Be2SiCN4 (I212121)

Be2SiCN4 was modelled from BeCN2 (I-42d; itself a constructed crystal) by replacing 50% of the C by Si in an ordered pattern.

How was it computed?
Structure relaxed by r2SCAN in our DFT code. Also run on that structure: the hybrid HSE06 (our DFT code). Relaxed separately: PBEsol (our DFT code).

Computing times, on virtual CPUs of a shared AMD EPYC server
Method | k-points | One run
r2SCAN (our DFT code) | 6×6×6 | 52 s on 1 CPU
PBEsol (our DFT code) | 6×6×6 | 34 s on 1 CPU
mBJ (VASP) | 6×6×6 | not given
rMS-RPBEl (VASP) | 6×6×6 | not given
DD-RSH-CAM (VASP) | 3×3×3 | not given
HSE06 (our DFT code) | 3×3×3 | 29 s on 1 CPU
HSE06+BSE (VASP) | 7×7×7 | not given
One run is the wall time to compute the 16-atom cell from scratch, at fixed geometry with those k-points, plus any analysis of its bands, orbitals and charges, which differs between methods. One run of DD-RSH-CAM (VASP) leaves out the run for its permittivity. The time of a method with +BSE in its name includes its semilocal bands and screening, but not the run whose gap it borrows.

An atom moved by 0.9 Å as the cell relaxed, so its bonds may not be those that it was built with. The cell's proportions changed by 27% as it relaxed. The formation energy's elemental references include diamond-cubic C.

Where are the atoms?
data_Be2SiCN4
_symmetry_space_group_name_H-M 'I212121'
_symmetry_Int_Tables_number 24
_cell_length_a 5.458
_cell_length_b 6.504
_cell_length_c 6.736
_cell_angle_alpha 90
_cell_angle_beta 90
_cell_angle_gamma 90
loop_
_atom_site_label
_atom_site_fract_x
_atom_site_fract_y
_atom_site_fract_z
Be1 0.25 0.4167 0
Be2 0 0.25 0.3145
C1 0.25 0.0784 0
Si1 0 0.25 0.6795
N1 0.0203 0.0523 0.5025
N2 0.2464 0.2272 0.1723

What does the calculation predict?
Property | r2SCAN | HSE06 | PBEsol
Band gap (eV) | 4.09 | 5.03 | 3.53
Formation energy (eV/atom) | −0.767 | n/a | −0.766
Volume per atom (Å³) | 7.47 | n/a | 7.47
Mean static permittivity | 8.2 | n/a | 8.5

In r2SCAN the valence edge is mainly N p. rMS-RPBEl in the program VASP disagrees on the formation energy, giving −0.530 eV/atom. r2SCAN+D4 in our DFT code has no result, as its dispersion term jumps near this geometry. Excitons were added by the Bethe-Salpeter equation (HSE06+BSE, in VASP), on PBEsol bands moved rigidly to the gap of HSE06. The equation's k-mesh and limited bands can put its refractive index 5% off, or 10% near the absorption edge. HSE06's gap is often 1 to 3 eV too narrow in a wide-gap crystal, and about 1 eV in a thin film, which puts the excitons too low by as much, and an index up to 15% too high. In HSE06+BSE, the mean refractive index at 589 nm is 2.16. The cohesive energies that follow leave out zero-point motion and spin-orbit coupling. Auxiliary-field quantum Monte Carlo (AFQMC, in our DFT code with VASP) gives a cohesive energy of 5.62 ± 0.06 eV/atom at the r2SCAN geometry, while PBEsol gives 6.13, r2SCAN gives 5.63, Hartree-Fock gives 3.53 and the RPA on Hartree-Fock's orbitals gives 5.25.

What is known of its stability?
At 0 K, r2SCAN finds no imaginary vibration at the zone centre.